Relaxed crystal structures

TlSnF3 (Cc), relaxed in r2SCAN:
{"group": "Cc", "cell": {"a": 15.766, "b": 13.616, "c": 8.168, "beta": 113.08}, "sites": [["Tl", "4a", 0, 0.0181, 0], ["Tl", "4a", 0.1177, 0.2661, 0.209], ["Tl", "4a", 0.1205, 0.2331, 0.6971], ["Tl", "4a", 0.2455, 0.478, 0.9005], ["Sn", "4a", 0.0086, 0.4896, 0.4155], ["Sn", "4a", 0.24, 0.007, 0.4874], ["Sn", "4a", 0.3545, 0.2672, 0.6665], ["Sn", "4a", 0.3753, 0.2466, 0.1963], ["F", "4a", 0.0496, 0.4491, 0.1925], ["F", "4a", 0.0787, 0.3842, 0.9005], ["F", "4a", 0.1163, 0.0769, 0.3609], ["F", "4a", 0.1343, 0.4221, 0.5445], ["F", "4a", 0.1701, 0.1167, 0.0075], ["F", "4a", 0.2002, 0.0527, 0.7137], ["F", "4a", 0.2876, 0.3537, 0.2078], ["F", "4a", 0.3184, 0.2888, 0.9118], ["F", "4a", 0.3772, 0.4142, 0.6986], ["F", "4a", 0.4397, 0.2807, 0.5038], ["F", "4a", 0.4699, 0.3527, 0.2116], ["F", "4a", 0.4798, 0.2356, 0.858]]}

TlCuF3 (I4/mcm), relaxed in r2SCAN:
{"group": "I4/mcm", "cell": {"a": 6.064, "c": 7.828}, "sites": [["Tl", "4a", 0, 0, 0.25], ["Cu", "4d", 0, 0.5, 0], ["F", "4b", 0, 0.5, 0.25], ["F", "8h", 0.2191, 0.7191, 0]]}

CsVF3 (P63/mmc), relaxed in r2SCAN:
{"group": "P6_3/mmc", "cell": {"a": 6.297, "c": 5.273}, "sites": [["Cs", "2d", "1/3", "2/3", 0.75], ["V", "2a", 0, 0, 0], ["F", "6h", 0.1467, 0.2934, 0.25]]}

RbVF3 (P63/mmc), relaxed in r2SCAN:
{"group": "P6_3/mmc", "cell": {"a": 6.006, "c": 5.195}, "sites": [["Rb", "2d", "1/3", "2/3", 0.75], ["V", "2a", 0, 0, 0], ["F", "6h", 0.1545, 0.309, 0.25]]}

TlVF3 (P63mc), relaxed in r2SCAN:
{"group": "P6_3mc", "cell": {"a": 5.976, "c": 5.446}, "sites": [["Tl", "2b", "1/3", "2/3", 0], ["V", "2a", 0, 0, 0.1267], ["F", "6c", 0.1507, 0.8493, 0.3762]]}

TlVF3 (P63/mmc), relaxed in r2SCAN:
{"group": "P6_3/mmc", "cell": {"a": 5.915, "c": 5.357}, "sites": [["Tl", "2d", "1/3", "2/3", 0.75], ["V", "2a", 0, 0, 0], ["F", "6h", 0.1536, 0.3072, 0.25]]}

LiVF3 (P6322), relaxed in r2SCAN:
{"group": "P6_322", "cell": {"a": 5.034, "c": 5.02}, "sites": [["Li", "2c", "1/3", "2/3", 0.25], ["V", "2b", 0, 0, 0.25], ["F", "6g", 0.3257, 0, 0]]}

CsTiF3 (Cmcm), relaxed in r2SCAN:
{"group": "Cmcm", "cell": {"a": 6.568, "b": 10.785, "c": 5.216}, "sites": [["Cs", "4c", 0, 0.3326, 0.75], ["Ti", "4a", 0, 0, 0], ["F", "4c", 0, 0.1517, 0.25], ["F", "8g", 0.2283, 0.9321, 0.25]]}

CsTiF3 (P-6m2), relaxed in r2SCAN:
{"group": "P-6m2", "cell": {"a": 6.498, "c": 4.895}, "sites": [["Cs", "1a", 0, 0, 0], ["Cs", "1d", "1/3", "2/3", 0.5], ["Ti", "2i", "2/3", "1/3", 0.2281], ["F", "3j", 0.5089, 0.4911, 0], ["F", "3k", 0.8131, 0.1869, 0.5]]}

CsVF3 (P63/mmc), relaxed in HSE06:
{"group": "P6_3/mmc", "cell": {"a": 6.382, "c": 5.408}, "sites": [["Cs", "2d", "1/3", "2/3", 0.75], ["V", "2a", 0, 0, 0], ["F", "6h", 0.1428, 0.2856, 0.25]]}
